Relaxed structures: P63/mmc Pt2Si3(0001) on Cmcm Fe3Al2Si4(001)

8 cells of Pt2Si3(0001) on 5 of Fe3Al2Si4(001), with [11-20] along [310]; the film is strained by +4.2% and −0.4% in the plane and −1.2% along its normal. The learned potential PET-MAD placed the film on the substrate, for up to three pairs of terminations. DFT then relaxed up to 6 Å on each side of the interface, with the rest of the substrate held and the rest of the film rigid, and the same atoms of each slab alone.

The interface (30 Al, 45 Fe, 32 Pt and 108 Si atoms), relaxed in r2SCAN+rVV10:
215
Lattice="5.431 6.0519 0 -12.6723 6.0519 0 0 0 38.4" pbc="T T F"
Si -3.622 2.243 6.671
Si -0.001 2.243 6.671
Si -5.434 4.209 6.66
Si -1.813 4.209 6.66
Si 1.808 4.209 6.66
Si -9.053 8.295 6.671
Si -5.432 8.294 6.671
Si -1.811 8.294 6.671
Si -7.244 10.261 6.66
Si -3.623 10.261 6.66
Al -10.865 6.695 7.511
Al -7.245 6.695 7.511
Al -3.624 6.695 7.511
Al -0.003 6.695 7.511
Al 3.617 6.695 7.511
Fe -7.242 4.214 7.876
Fe -3.621 4.214 7.876
Fe 0 4.214 7.876
Fe 3.62 4.214 7.876
Fe -5.431 10.266 7.876
Si -9.054 5.482 9.036
Si -5.433 5.482 9.036
Si -1.813 5.482 9.036
Si 1.808 5.482 9.036
Si -7.244 11.534 9.036
Fe -3.622 1.758 9.062
Fe -0.001 1.758 9.062
Si -5.431 3.074 9.078
Si -1.81 3.074 9.078
Si 1.81 3.074 9.078
Fe -9.053 7.81 9.062
Fe -5.432 7.81 9.062
Fe -1.812 7.81 9.062
Si -7.241 9.126 9.078
Si -3.621 9.126 9.078
Fe -7.243 4.232 10.298
Fe -3.623 4.232 10.298
Fe -0.002 4.232 10.298
Fe 3.619 4.232 10.298
Fe -5.433 10.284 10.298
Al -10.863 6.73 10.432
Al -7.242 6.73 10.432
Al -3.622 6.73 10.432
Al -0.001 6.73 10.432
Al 3.62 6.73 10.432
Si -3.62 2.167 11.411
Si 0.001 2.167 11.411
Si -9.051 8.219 11.411
Si -5.43 8.219 11.411
Si -1.809 8.219 11.411
Si -5.431 3.865 11.665
Si -1.81 3.865 11.665
Si 1.81 3.865 11.665
Si -7.241 9.917 11.665
Si -3.621 9.917 11.665
Al -10.862 5.356 12.624
Al -7.241 5.356 12.624
Al -3.621 5.356 12.624
Al 0 5.356 12.624
Al 3.621 5.356 12.624
Fe -1.81 1.812 12.784
Fe -10.862 7.864 12.784
Fe -7.241 7.864 12.784
Fe -3.621 7.864 12.784
Fe 0 7.864 12.784
Si 0 0.555 14.021
Si -3.621 2.921 14.021
Si 0 2.921 14.021
Fe -5.431 4.272 14.021
Fe -1.81 4.272 14.021
Fe 1.81 4.272 14.021
Si -9.052 6.607 14.021
Si -5.431 6.607 14.021
Si -1.81 6.607 14.021
Si 1.81 6.607 14.021
Si -9.052 8.973 14.021
Si -5.431 8.973 14.021
Si -1.81 8.973 14.021
Fe -7.241 10.324 14.021
Fe -3.621 10.324 14.021
Fe 0.009 7.875 15.229
Fe -1.831 1.815 15.251
Fe -10.85 7.864 15.257
Fe -7.24 7.879 15.266
Fe -3.612 7.88 15.256
Al 0.011 5.348 15.409
Al -10.862 5.351 15.432
Al -7.243 5.358 15.426
Al -3.624 5.368 15.425
Al 3.618 5.356 15.431
Si -5.435 3.88 16.399
Si -1.806 3.871 16.364
Si 1.811 3.851 16.392
Si -7.246 9.911 16.406
Si -3.612 9.913 16.398
Si -0.024 2.168 16.64
Si -3.657 2.242 16.679
Si -5.416 8.245 16.685
Si -9.046 8.255 16.699
Si -1.77 8.261 16.674
Al 0.05 6.731 17.562
Al -10.873 6.783 17.6
Al -7.211 6.756 17.589
Al -3.598 6.759 17.607
Al 3.509 6.755 17.604
Fe 0.013 4.219 17.729
Fe -7.244 4.269 17.736
Fe -3.603 4.281 17.715
Fe 3.613 4.243 17.798
Fe -5.448 10.283 17.777
Si -1.903 3.073 18.932
Si -9.08 5.459 18.913
Si -1.729 5.511 18.88
Fe -1.601 7.841 18.938
Si -7.316 11.56 18.894
Fe -0.04 1.787 18.952
Si -5.366 5.407 19.026
Si -3.496 9.05 19.034
Fe -5.389 7.78 19.06
Fe -9.08 7.886 19.076
Fe 1.608 7.857 19.055
Si 1.759 3.166 19.209
Si 1.691 5.505 19.17
Si -7.168 9.181 19.221
Si -5.524 3.205 19.982
Fe -0.238 4.215 20.139
Fe -3.429 4.314 20.122
Fe -7.462 4.28 20.233
Al -7.291 6.682 20.2
Fe -5.155 10.237 20.205
Fe 3.668 4.339 20.271
Al -10.9 6.671 20.303
Al -3.316 6.8 20.334
Al 3.562 6.835 20.308
Al -0.168 6.675 20.652
Si -0.094 2.371 21.33
Si -3.725 2.507 21.409
Si -6.93 10.927 21.433
Si -5.365 7.661 21.541
Si -9.134 7.98 21.541
Si -8.803 4.44 21.905
Si -1.973 4.41 21.872
Si 2.549 5.316 22.079
Pt -3.865 5.949 22.543
Pt -0.412 8.572 22.492
Pt 0.277 5.074 22.622
Pt -7.25 6.273 22.572
Pt -1.988 1.609 22.687
Pt -11.473 7.049 22.674
Pt -5.366 9.688 22.768
Pt -8.487 9.843 22.823
Si -5.767 4.604 23.698
Si 0.584 6.944 24.03
Si -7.047 8.178 24.114
Si 1.714 2.869 24.219
Si 4.51 5.945 24.182
Si -2.047 3.626 24.253
Si -3.308 7.396 24.303
Si -9.847 5.156 24.417
Pt -2.755 1.343 25.32
Pt 0.025 4.338 25.311
Pt -3.822 5.052 25.253
Pt -7.696 5.88 25.304
Pt -1.197 8.131 25.279
Pt -11.52 6.625 25.396
Pt -4.978 8.858 25.351
Pt -8.859 9.623 25.405
Si -1.665 5.921 26.137
Si -0.554 2.153 26.175
Si -4.444 2.898 26.151
Si 2.163 5.196 26.176
Si -5.5 6.627 26.163
Si -9.345 7.437 26.186
Si -2.79 9.729 26.165
Si -6.657 10.451 26.204
Si -2.631 1.447 27.76
Si 0.085 4.473 27.76
Si -3.762 5.229 27.76
Si -7.609 5.986 27.76
Si -11.456 6.742 27.76
Si -1.047 8.255 27.76
Si -4.894 9.011 27.76
Si -8.741 9.768 27.76
Pt -0.467 2.277 28.55
Pt -4.314 3.034 28.55
Pt 2.249 5.304 28.55
Pt -1.598 6.06 28.55
Pt -5.445 6.816 28.55
Pt -9.292 7.573 28.55
Pt -2.73 9.842 28.55
Pt -6.577 10.599 28.55
Si 1.53 2.383 30.152
Si -2.317 3.14 30.152
Si -6.163 3.896 30.152
Si 4.246 5.409 30.152
Si 0.399 6.166 30.152
Si -3.448 6.922 30.152
Si -7.295 7.679 30.152
Si -4.579 10.705 30.152
Pt -0.661 1.526 31.257
Pt -4.508 2.282 31.257
Pt 2.054 4.552 31.257
Pt -1.792 5.308 31.257
Pt -5.639 6.065 31.257
Pt -9.486 6.821 31.257
Pt -2.924 9.091 31.257
Pt -6.771 9.847 31.257
Si -0.096 3.781 31.849
Si -3.943 4.537 31.849
Si -7.79 5.294 31.849
Si -11.637 6.05 31.849
Si 2.619 6.807 31.849
Si -1.228 7.563 31.849
Si -5.075 8.319 31.849
Si -8.922 9.076 31.849

The strained slab of P63/mmc Pt2Si3(0001) alone (32 Pt and 48 Si atoms), relaxed in r2SCAN+rVV10:
80
Lattice="5.431 6.0519 0 -12.6723 6.0519 0 0 0 23.04" pbc="T T F"
Si -0.296 2.676 6.618
Si -4.143 3.432 6.619
Si -7.99 4.189 6.618
Si 2.42 5.702 6.618
Si -1.427 6.458 6.619
Si -5.274 7.215 6.618
Si -9.121 7.971 6.619
Si -6.405 10.997 6.619
Pt -2.442 1.908 7.235
Pt 0.274 4.934 7.235
Pt -3.573 5.691 7.235
Pt -7.42 6.447 7.235
Pt -11.267 7.204 7.235
Pt -0.858 8.717 7.235
Pt -4.705 9.473 7.235
Pt -8.552 10.229 7.235
Si 1.91 3.305 8.356
Si -1.937 4.062 8.355
Si -5.784 4.818 8.356
Si -9.631 5.575 8.355
Si 4.626 6.331 8.356
Si 0.779 7.088 8.355
Si -3.068 7.844 8.356
Si -6.915 8.601 8.355
Pt 0.02 4.226 9.911
Pt -3.827 4.983 9.912
Pt -7.674 5.739 9.911
Pt -11.521 6.496 9.912
Pt 2.735 7.252 9.911
Pt -1.111 8.009 9.912
Pt -4.959 8.765 9.912
Pt -8.805 9.522 9.912
Si -0.522 2.029 10.737
Si -4.369 2.785 10.737
Si 2.193 5.055 10.737
Si -1.654 5.811 10.737
Si -5.501 6.567 10.737
Si -9.348 7.324 10.737
Si -2.785 9.593 10.737
Si -6.632 10.35 10.737
Si -2.589 1.291 12.314
Si 0.127 4.317 12.314
Si -3.72 5.074 12.314
Si -7.567 5.83 12.314
Si -11.414 6.587 12.314
Si -1.005 8.099 12.314
Si -4.852 8.856 12.314
Si -8.698 9.612 12.314
Pt -0.425 2.122 13.104
Pt -4.272 2.878 13.104
Pt 2.291 5.148 13.104
Pt -1.556 5.904 13.104
Pt -5.403 6.661 13.104
Pt -9.25 7.417 13.104
Pt -2.688 9.687 13.104
Pt -6.535 10.443 13.104
Si 1.573 2.228 14.707
Si -2.274 2.984 14.707
Si -6.121 3.741 14.707
Si 4.288 5.254 14.707
Si 0.441 6.01 14.707
Si -3.406 6.767 14.707
Si -7.253 7.523 14.707
Si -4.537 10.549 14.707
Pt -0.619 1.37 15.812
Pt 2.096 4.396 15.812
Pt -1.75 5.153 15.812
Pt -5.597 5.909 15.812
Pt -9.444 6.666 15.812
Pt 0.965 8.178 15.812
Pt -2.882 8.935 15.812
Pt -6.729 9.691 15.812
Si -0.054 3.625 16.403
Si -3.901 4.381 16.403
Si -7.748 5.138 16.403
Si -11.595 5.894 16.403
Si 2.661 6.651 16.403
Si -1.186 7.407 16.403
Si -5.033 8.164 16.403
Si -8.88 8.92 16.403

The interface (30 Al, 45 Fe, 32 Pt and 108 Si atoms), relaxed in r2SCAN+rVV10:
215
Lattice="5.431 6.0519 0 -12.6723 6.0519 0 0 0 38.4" pbc="T T F"
Si -3.622 2.243 6.761
Si -0.001 2.243 6.761
Si -5.434 4.209 6.75
Si -1.813 4.209 6.75
Si 1.808 4.209 6.75
Si -9.053 8.295 6.761
Si -5.432 8.294 6.761
Si -1.811 8.294 6.761
Si -7.244 10.261 6.75
Si -3.623 10.261 6.75
Al -10.865 6.695 7.602
Al -7.245 6.695 7.602
Al -3.624 6.695 7.602
Al -0.003 6.695 7.602
Al 3.617 6.695 7.602
Fe -7.242 4.214 7.966
Fe -3.621 4.214 7.966
Fe 0 4.214 7.966
Fe 3.62 4.214 7.966
Fe -5.431 10.266 7.966
Si -9.054 5.482 9.126
Si -5.433 5.482 9.126
Si -1.813 5.482 9.126
Si 1.808 5.482 9.126
Si -7.244 11.534 9.126
Fe -3.622 1.758 9.152
Fe -0.001 1.758 9.152
Si -5.431 3.074 9.168
Si -1.81 3.074 9.168
Si 1.81 3.074 9.168
Fe -9.053 7.81 9.152
Fe -5.432 7.81 9.152
Fe -1.812 7.81 9.152
Si -7.241 9.126 9.168
Si -3.621 9.126 9.168
Fe -7.243 4.232 10.388
Fe -3.623 4.232 10.388
Fe -0.002 4.232 10.388
Fe 3.619 4.232 10.388
Fe -5.433 10.284 10.388
Al -10.863 6.73 10.522
Al -7.242 6.73 10.522
Al -3.622 6.73 10.522
Al -0.001 6.73 10.522
Al 3.62 6.73 10.522
Si -3.62 2.167 11.501
Si 0.001 2.167 11.501
Si -9.051 8.219 11.501
Si -5.43 8.219 11.501
Si -1.809 8.219 11.501
Si -5.431 3.865 11.755
Si -1.81 3.865 11.755
Si 1.81 3.865 11.755
Si -7.241 9.917 11.755
Si -3.621 9.917 11.755
Al -10.862 5.356 12.714
Al -7.241 5.356 12.714
Al -3.621 5.356 12.714
Al 0 5.356 12.714
Al 3.621 5.356 12.714
Fe -1.81 1.812 12.874
Fe -10.862 7.864 12.874
Fe -7.241 7.864 12.874
Fe -3.621 7.864 12.874
Fe 0 7.864 12.874
Si 0 0.555 14.111
Si -3.621 2.921 14.111
Si 0 2.921 14.111
Fe -5.431 4.272 14.111
Fe -1.81 4.272 14.111
Fe 1.81 4.272 14.111
Si -9.052 6.607 14.111
Si -5.431 6.607 14.111
Si -1.81 6.607 14.111
Si 1.81 6.607 14.111
Si -9.052 8.973 14.111
Si -5.431 8.973 14.111
Si -1.81 8.973 14.111
Fe -7.241 10.324 14.111
Fe -3.621 10.324 14.111
Fe -1.826 1.789 15.308
Fe -10.797 7.881 15.338
Fe -3.622 7.872 15.338
Fe -0.032 7.856 15.322
Fe -7.241 7.887 15.365
Al -0.025 5.32 15.497
Al 3.625 5.335 15.497
Al -10.845 5.36 15.52
Al -7.236 5.377 15.539
Al -3.634 5.366 15.537
Si -5.447 3.839 16.463
Si -1.862 3.816 16.456
Si 1.814 3.843 16.485
Si -7.216 9.921 16.523
Si -3.606 9.919 16.489
Si -3.674 2.143 16.734
Si 0.032 2.145 16.665
Si -5.411 8.243 16.794
Si -1.845 8.254 16.782
Si -9.006 8.275 16.851
Al -0.136 6.731 17.636
Al 3.634 6.795 17.601
Al -10.779 6.74 17.698
Al -7.206 6.734 17.749
Al -3.613 6.729 17.747
Fe -3.673 4.185 17.848
Fe -0.075 4.169 17.77
Fe -5.39 10.305 17.817
Fe -7.213 4.234 17.862
Fe 3.625 4.281 17.998
Si 1.632 5.363 18.69
Fe 0.03 1.743 18.879
Si -7.141 11.544 18.931
Fe 1.736 7.693 18.986
Si -1.781 5.273 19.127
Si -8.977 5.428 19.125
Fe -5.425 7.818 19.087
Fe -1.788 7.766 19.081
Si 1.914 3.072 19.211
Si -5.394 5.433 19.16
Fe -9.019 7.757 19.153
Si -5.421 3.045 19.399
Si -7.246 9.172 19.434
Si -1.796 2.836 19.487
Si -3.586 9.055 19.55
Al 3.404 6.359 20.122
Fe -5.362 10.464 20.132
Fe 0.145 3.952 20.183
Fe -3.513 4.064 20.283
Fe -7.207 4.265 20.286
Al 0.149 6.524 20.389
Al -3.502 6.545 20.486
Al -11.08 6.91 20.516
Al -7.07 6.744 20.586
Fe -7.742 10.872 21.081
Pt -0.451 1.566 21.62
Pt 2.55 3.633 21.687
Pt -9.15 6.008 21.722
Pt 1.91 7.729 21.82
Pt -2.27 8.236 21.838
Pt -6.216 8.753 21.81
Pt -1.405 5.227 21.913
Pt -5.26 5.276 21.909
Si -5.94 11.098 22.445
Si 0.288 3.604 22.527
Si -8.449 8.22 22.531
Si -3.358 3.984 22.61
Si -7.424 4.487 22.6
Si 3.394 5.865 22.568
Si -4.474 7.49 22.719
Si -0.341 7.208 22.764
Si -0.096 1.105 23.99
Si 2.605 3.878 24.12
Si -9.094 6.148 24.128
Si 1.744 7.745 24.225
Si -6.257 9.109 24.197
Si -1.245 4.941 24.271
Si -5.134 5.444 24.277
Si -2.32 8.461 24.25
Pt -11.26 5.446 24.902
Pt 0.421 3.313 24.985
Pt -3.337 3.99 25.039
Pt -7.34 4.739 25.018
Pt 3.358 6.122 24.992
Pt -8.431 8.383 24.998
Pt -0.458 7.118 25.105
Pt -4.462 7.724 25.084
Si -1.721 2.255 26.135
Si -6.709 6.841 26.133
Si -10.675 7.573 26.073
Si -5.572 3.197 26.169
Si 0.984 5.37 26.199
Si -2.808 6.125 26.17
Si -4.051 9.896 26.158
Si -7.926 10.425 26.341
Pt 0.254 2.583 27.683
Pt -3.593 3.339 27.683
Pt -7.44 4.096 27.683
Pt 2.97 5.609 27.683
Pt -0.877 6.365 27.683
Pt -4.724 7.122 27.683
Pt -8.571 7.878 27.683
Pt -5.856 10.904 27.683
Si -0.307 0.355 28.464
Si 2.409 3.381 28.464
Si -1.438 4.138 28.464
Si -5.285 4.894 28.464
Si -9.132 5.651 28.464
Si 1.277 7.164 28.464
Si -2.57 7.92 28.464
Si -6.416 8.677 28.464
Si 0.242 2.596 30.078
Si -3.605 3.353 30.078
Si -7.452 4.109 30.078
Si 2.958 5.622 30.078
Si -0.89 6.379 30.078
Si -4.736 7.135 30.078
Si -8.583 7.892 30.078
Si -5.868 10.918 30.078
Pt -0.314 0.364 30.965
Pt 2.401 3.39 30.965
Pt -1.446 4.146 30.965
Pt -5.293 4.903 30.965
Pt -9.14 5.659 30.965
Pt 1.27 7.172 30.965
Pt -2.577 7.929 30.965
Pt -6.424 8.685 30.965
Si -1.998 1.911 31.706
Si 0.718 4.937 31.706
Si -3.129 5.694 31.706
Si -6.976 6.45 31.706
Si -10.823 7.207 31.706
Si -0.414 8.72 31.706
Si -4.261 9.476 31.706
Si -8.108 10.233 31.706

The strained slab of P63/mmc Pt2Si3(0001) alone (32 Pt and 48 Si atoms), relaxed in r2SCAN+rVV10:
80
Lattice="5.431 6.0519 0 -12.6723 6.0519 0 0 0 23.04" pbc="T T F"
Pt -0.107 0.791 6.638
Pt 2.608 3.817 6.638
Pt -1.238 4.573 6.638
Pt -5.086 5.329 6.638
Pt -8.932 6.086 6.638
Pt 1.477 7.599 6.638
Pt -2.37 8.355 6.638
Pt -6.217 9.111 6.638
Si 0.449 3.024 7.207
Si -3.398 3.781 7.207
Si -7.245 4.537 7.207
Si 3.165 6.05 7.207
Si -0.682 6.807 7.207
Si -4.53 7.563 7.207
Si -8.377 8.319 7.207
Si -5.661 11.345 7.207
Si -0.106 0.855 8.958
Si 2.609 3.881 8.958
Si -1.238 4.638 8.958
Si -5.085 5.394 8.958
Si -8.932 6.151 8.958
Si 1.477 7.664 8.958
Si -2.37 8.42 8.958
Si -6.217 9.177 8.958
Pt 0.462 3.106 9.685
Pt -3.385 3.863 9.685
Pt -7.232 4.619 9.685
Pt -11.079 5.375 9.685
Pt 3.178 6.132 9.685
Pt -0.669 6.889 9.685
Pt -4.516 7.645 9.685
Pt -8.363 8.401 9.685
Si -1.741 2.175 10.874
Si -5.588 2.932 10.874
Si 0.974 5.201 10.874
Si -2.873 5.958 10.874
Si -6.72 6.714 10.874
Si -10.567 7.471 10.874
Si -4.004 9.74 10.874
Si -7.851 10.497 10.874
Pt 0.27 2.459 12.354
Pt -3.576 3.216 12.354
Pt -7.423 3.972 12.354
Pt 2.986 5.485 12.354
Pt -0.861 6.242 12.354
Pt -4.708 6.998 12.354
Pt -8.555 7.755 12.354
Pt -5.839 10.781 12.354
Si -0.29 0.232 13.135
Si 2.425 3.258 13.135
Si -1.422 4.014 13.135
Si -5.269 4.771 13.135
Si -9.115 5.527 13.135
Si 1.294 7.04 13.135
Si -2.553 7.797 13.135
Si -6.4 8.553 13.135
Si 0.259 2.473 14.75
Si -3.589 3.23 14.75
Si -7.435 3.986 14.75
Si 2.974 5.499 14.75
Si -0.873 6.255 14.75
Si -4.72 7.012 14.75
Si -8.567 7.768 14.75
Si -5.851 10.794 14.75
Pt -0.298 0.24 15.636
Pt 2.418 3.266 15.636
Pt -1.429 4.023 15.636
Pt -5.276 4.779 15.636
Pt -9.123 5.536 15.636
Pt 1.286 7.049 15.636
Pt -2.561 7.805 15.636
Pt -6.408 8.562 15.636
Si -1.981 1.788 16.377
Si 0.734 4.814 16.377
Si -3.113 5.57 16.377
Si -6.96 6.327 16.377
Si -10.807 7.083 16.377
Si -0.397 8.596 16.377
Si -4.244 9.353 16.377
Si -8.091 10.109 16.377

The interface (30 Al, 45 Fe, 32 Pt and 108 Si atoms), relaxed in r2SCAN+rVV10:
215
Lattice="5.431 6.0519 0 -12.6723 6.0519 0 0 0 38.4" pbc="T T F"
Si -3.622 2.243 6.708
Si -0.001 2.243 6.708
Si -5.434 4.209 6.697
Si -1.813 4.209 6.697
Si 1.808 4.209 6.697
Si -9.053 8.295 6.708
Si -5.432 8.294 6.708
Si -1.811 8.294 6.708
Si -7.244 10.261 6.697
Si -3.623 10.261 6.697
Al -10.865 6.695 7.548
Al -7.245 6.695 7.548
Al -3.624 6.695 7.548
Al -0.003 6.695 7.548
Al 3.617 6.695 7.548
Fe -7.242 4.214 7.913
Fe -3.621 4.214 7.913
Fe 0 4.214 7.913
Fe 3.62 4.214 7.913
Fe -5.431 10.266 7.913
Fe -3.622 1.758 9.098
Fe -0.001 1.758 9.098
Si -5.431 3.074 9.114
Si -1.81 3.074 9.114
Si 1.81 3.074 9.114
Si -9.054 5.482 9.072
Si -5.433 5.482 9.072
Si -1.813 5.482 9.072
Si 1.808 5.482 9.072
Fe -9.053 7.81 9.098
Fe -5.432 7.81 9.098
Fe -1.812 7.81 9.098
Si -7.241 9.126 9.114
Si -3.621 9.126 9.114
Si -7.244 11.534 9.072
Fe -7.243 4.232 10.334
Fe -3.623 4.232 10.334
Fe -0.002 4.232 10.334
Fe 3.619 4.232 10.334
Fe -5.433 10.284 10.334
Al -10.863 6.73 10.468
Al -7.242 6.73 10.468
Al -3.622 6.73 10.468
Al -0.001 6.73 10.468
Al 3.62 6.73 10.468
Si -3.62 2.167 11.447
Si 0.001 2.167 11.447
Si -9.051 8.219 11.447
Si -5.43 8.219 11.447
Si -1.809 8.219 11.447
Si -5.431 3.865 11.702
Si -1.81 3.865 11.702
Si 1.81 3.865 11.702
Si -7.241 9.917 11.702
Si -3.621 9.917 11.702
Al -10.862 5.356 12.66
Al -7.241 5.356 12.66
Al -3.621 5.356 12.66
Al 0 5.356 12.66
Al 3.621 5.356 12.66
Fe -1.81 1.812 12.82
Fe -10.862 7.864 12.82
Fe -7.241 7.864 12.82
Fe -3.621 7.864 12.82
Fe 0 7.864 12.82
Si 0 0.555 14.057
Si -3.621 2.921 14.057
Si 0 2.921 14.057
Fe -5.431 4.272 14.057
Fe -1.81 4.272 14.057
Fe 1.81 4.272 14.057
Si -9.052 6.607 14.057
Si -5.431 6.607 14.057
Si -1.81 6.607 14.057
Si 1.81 6.607 14.057
Si -9.052 8.973 14.057
Si -5.431 8.973 14.057
Si -1.81 8.973 14.057
Fe -7.241 10.324 14.057
Fe -3.621 10.324 14.057
Fe -1.817 1.837 15.298
Fe -10.857 7.874 15.275
Fe -7.231 7.856 15.273
Fe -3.627 7.868 15.3
Fe 0.01 7.853 15.304
Al -10.851 5.355 15.447
Al -7.242 5.346 15.453
Al -3.632 5.352 15.465
Al -0.007 5.351 15.466
Al 3.621 5.368 15.454
Si -5.452 3.847 16.419
Si 1.816 3.864 16.412
Si -7.236 9.913 16.376
Si -3.612 9.904 16.439
Si -1.821 3.864 16.467
Si -3.616 2.219 16.732
Si 0.01 2.195 16.68
Si -9.031 8.241 16.66
Si -5.457 8.249 16.69
Si -1.814 8.213 16.712
Al -7.252 6.717 17.631
Al -10.81 6.759 17.608
Al -3.718 6.764 17.638
Al 0.049 6.757 17.64
Al 3.611 6.775 17.622
Fe 3.653 4.241 17.724
Fe -7.231 4.21 17.807
Fe -3.693 4.237 17.798
Fe -5.443 10.287 17.786
Fe -0.008 4.258 17.864
Si -1.924 5.463 18.799
Fe 0.048 1.742 18.916
Si -7.184 11.554 18.859
Si 1.836 3.099 18.975
Fe -9.053 7.838 18.987
Si -9.091 5.492 19.07
Si -5.506 5.452 19.135
Si 1.871 5.491 19.073
Fe -5.477 7.832 19.056
Fe -1.807 7.797 19.052
Si -3.622 9.147 19.106
Si -7.254 9.2 19.079
Fe -3.554 1.773 19.152
Si -5.41 3.092 19.244
Si -1.61 3.141 19.3
Fe 3.601 4.302 20.102
Fe -3.439 4.25 20.242
Fe -5.399 10.282 20.235
Fe -7.397 4.279 20.259
Al -0.044 6.613 20.251
Al -3.625 6.673 20.394
Al 3.877 6.741 20.357
Al -7.33 6.827 20.391
Fe 0.528 4.12 20.514
Al -11.075 6.798 20.556
Si -9.433 8.601 21.333
Si -1.459 4.418 21.41
Si -5.576 8.365 21.445
Si -7.265 10.583 21.362
Si -1.853 8.12 21.503
Si 1.923 7.334 21.759
Si -8.444 5.303 22.012
Si -4.609 4.841 22.052
Pt 3.638 5.644 22.635
Pt 1.167 2.393 22.658
Pt -0.162 6.239 22.67
Pt -3.982 7.183 22.84
Pt -7.765 7.653 22.815
Pt -5.196 10.933 22.843
Pt -2.938 3.309 22.912
Pt -6.694 3.952 22.929
Si -1.086 1.776 23.526
Si 1.526 4.651 23.453
Si -2.324 5.579 23.702
Si -6.075 6.225 23.742
Si -9.951 7.009 23.702
Si 0.366 8.426 23.704
Si -3.494 9.346 23.735
Si -7.405 9.957 23.722
Si 0.984 2.478 25.113
Si 3.645 5.557 25.079
Si -0.117 6.179 25.171
Si -2.841 3.205 25.296
Si -6.688 3.932 25.346
Si -3.941 7.044 25.304
Si -7.793 7.738 25.295
Si -5.2 10.838 25.272
Pt -1.123 1.659 26.015
Pt 1.573 4.674 25.986
Pt -2.252 5.444 26.096
Pt -6.087 6.179 26.108
Pt -10.01 7.013 26.079
Pt 0.434 8.387 26.088
Pt -3.492 9.304 26.105
Pt -7.369 10.045 26.075
Si -0.643 3.872 27.436
Si -4.49 4.629 27.436
Si -8.337 5.385 27.436
Si -12.184 6.142 27.436
Si 2.072 6.898 27.436
Si -1.775 7.655 27.436
Si -5.622 8.411 27.436
Si -9.469 9.168 27.436
Pt -1.199 1.634 28.786
Pt 1.516 4.66 28.786
Pt -2.331 5.416 28.786
Pt -6.178 6.173 28.786
Pt -10.025 6.929 28.786
Pt 0.385 8.442 28.786
Pt -3.462 9.198 28.786
Pt -7.309 9.955 28.786
Si 0.957 2.429 29.47
Si -2.89 3.185 29.47
Si -6.737 3.942 29.47
Si 3.672 5.455 29.47
Si -0.175 6.211 29.47
Si -4.022 6.968 29.47
Si -7.869 7.724 29.47
Si -5.153 10.75 29.47
Si -1.208 1.63 31.264
Si 1.508 4.656 31.264
Si -2.339 5.412 31.264
Si -6.186 6.169 31.264
Si -10.033 6.925 31.264
Si 0.376 8.438 31.264
Si -3.47 9.195 31.264
Si -7.317 9.951 31.264
Pt 0.949 2.425 31.789
Pt -2.898 3.182 31.789
Pt -6.745 3.938 31.789
Pt 3.664 5.451 31.789
Pt -0.183 6.207 31.789
Pt -4.03 6.964 31.789
Pt -7.877 7.72 31.789
Pt -5.161 10.746 31.789

The strained slab of P63/mmc Pt2Si3(0001) alone (32 Pt and 48 Si atoms), relaxed in r2SCAN+rVV10:
80
Lattice="5.431 6.0519 0 -12.6723 6.0519 0 0 0 23.04" pbc="T T F"
Si -0.697 4.002 6.688
Si -4.544 4.759 6.688
Si -8.391 5.515 6.688
Si -12.238 6.272 6.688
Si 2.018 7.028 6.688
Si -1.828 7.785 6.688
Si -5.675 8.541 6.688
Si -9.522 9.297 6.688
Pt 0.981 2.46 7.411
Pt -2.866 3.217 7.411
Pt -6.713 3.973 7.411
Pt 3.697 5.486 7.411
Pt -0.15 6.242 7.411
Pt -3.997 6.999 7.411
Pt -7.844 7.755 7.411
Pt -5.128 10.781 7.411
Si -1.183 1.669 8.273
Si -5.03 2.425 8.273
Si 1.532 4.695 8.273
Si -2.314 5.452 8.273
Si -6.161 6.208 8.273
Si -10.008 6.965 8.273
Si -3.446 9.234 8.273
Si -7.293 9.991 8.273
Si 1.01 2.449 9.9
Si -2.837 3.206 9.901
Si -6.684 3.962 9.9
Si 3.725 5.475 9.9
Si -0.122 6.232 9.9
Si -3.968 6.988 9.9
Si -7.815 7.745 9.9
Si -5.1 10.771 9.9
Pt -1.152 1.652 10.663
Pt -4.999 2.409 10.663
Pt 1.563 4.678 10.663
Pt -2.284 5.434 10.663
Pt -6.13 6.191 10.663
Pt -9.977 6.948 10.663
Pt -3.415 9.217 10.663
Pt -7.262 9.974 10.663
Si -0.621 3.891 12.027
Si -4.468 4.647 12.027
Si -8.315 5.404 12.027
Si -12.162 6.16 12.027
Si 2.095 6.917 12.027
Si -1.752 7.673 12.027
Si -5.599 8.43 12.027
Si -9.446 9.186 12.027
Pt -1.177 1.652 13.378
Pt -5.024 2.409 13.378
Pt 1.539 4.678 13.378
Pt -2.308 5.434 13.378
Pt -6.155 6.191 13.378
Pt -10.002 6.948 13.378
Pt -3.44 9.217 13.378
Pt -7.287 9.973 13.378
Si 0.979 2.447 14.062
Si -2.868 3.204 14.062
Si -6.715 3.96 14.062
Si 3.695 5.473 14.062
Si -0.152 6.23 14.062
Si -3.999 6.986 14.062
Si -7.846 7.743 14.062
Si -5.13 10.769 14.062
Si -1.185 1.648 15.856
Si -5.032 2.405 15.856
Si 1.53 4.674 15.856
Si -2.316 5.431 15.856
Si -6.163 6.187 15.856
Si -10.01 6.944 15.856
Si -3.448 9.213 15.856
Si -7.295 9.97 15.856
Pt 0.971 2.443 16.38
Pt -2.876 3.2 16.38
Pt -6.723 3.956 16.38
Pt 3.687 5.469 16.38
Pt -0.16 6.226 16.38
Pt -4.007 6.982 16.38
Pt -7.854 7.739 16.38
Pt -5.139 10.765 16.38
